Relaxed point defects in Y2Zr2N3 (C2/m)

Each is one defect in a periodic cell, named by the atoms that it adds and removes. Nearby atoms may have rearranged, and its site needn't be the most stable one. Unless it was free, the lattice is the bulk crystal's, which may come from another functional.

One interstitial P atom (N30PY20Zr20), relaxed in r2SCAN with the lattice free:
71
Lattice="-4.274 -8.4989 -5.6491 11.4469 0 0.0621 -22.8937 -16.9978 -0.1242" pbc="T T T"
N -21.434 -23.822 -5.704
N -9.976 -20.414 -5.652
N -15.698 -18.73 -5.708
N -9.96 -17.031 -5.599
N -9.96 -13.615 -5.599
N -4.251 -11.915 -5.646
N 1.471 -10.231 -5.59
Y -17.389 -23.822 -5.171
Y -23.022 -22.113 -4.938
Y -17.284 -20.426 -4.945
Y -11.556 -18.718 -4.902
Y -11.534 -15.323 -4.883
Y -5.837 -10.22 -4.883
Y -5.801 -17.041 -4.804
Y -5.801 -13.605 -4.804
Y -0.109 -11.928 -4.84
Y -0.128 -8.533 -4.813
N -19.008 -22.124 -4.293
N -13.223 -20.411 -4.222
N -18.948 -18.738 -4.24
N -13.234 -17.027 -4.249
N -1.787 -13.619 -4.187
N -7.501 -11.908 -4.178
N -1.776 -10.235 -4.16
N 3.885 -8.522 -4.169
N -7.448 -15.323 -4.063
N -1.806 -6.824 -4.149
Zr -14.65 -22.165 -3.687
Zr -20.325 -20.43 -3.732
Zr -14.599 -18.753 -3.713
Zr -14.584 -15.323 -3.749
Zr -3.153 -11.893 -3.651
Zr -8.878 -10.216 -3.669
Zr -8.889 -17.044 -3.621
Zr -8.889 -13.602 -3.621
Zr -3.203 -8.481 -3.625
Zr 2.548 -6.824 -3.644
P -4.976 -6.824 -2.824
Zr -18.247 -18.753 -2.059
Zr -12.51 -17.044 -2.089
Zr -12.51 -13.602 -2.089
Zr -6.816 -15.323 -1.961
Zr -6.8 -11.893 -1.997
Zr -1.075 -10.216 -1.979
Zr -6.75 -8.481 -2.023
Zr 4.697 -5.167 -1.961
Zr -1.075 -3.433 -1.979
Zr -1.054 -6.824 -1.942
N -13.952 -15.323 -1.648
N -13.899 -18.738 -1.533
N -19.613 -17.027 -1.523
N -8.166 -13.619 -1.461
N -13.899 -11.908 -1.533
N -8.177 -10.235 -1.488
N -2.391 -8.522 -1.417
N 3.3 -6.824 -1.437
N -2.391 -5.126 -1.417
N 3.27 -3.413 -1.426
Y -15.599 -17.041 -0.906
Y -15.599 -13.605 -0.906
Y -9.866 -15.323 -0.828
Y -9.844 -11.928 -0.809
Y -4.116 -10.22 -0.765
Y -9.824 -8.533 -0.835
Y 1.622 -5.115 -0.773
Y 7.331 -3.428 -0.703
Y 1.603 -1.72 -0.746
Y -4.01 -6.824 -0.539
N -11.44 -17.031 -0.111
N -11.44 -13.615 -0.111
N 0.034 -6.824 -0.006
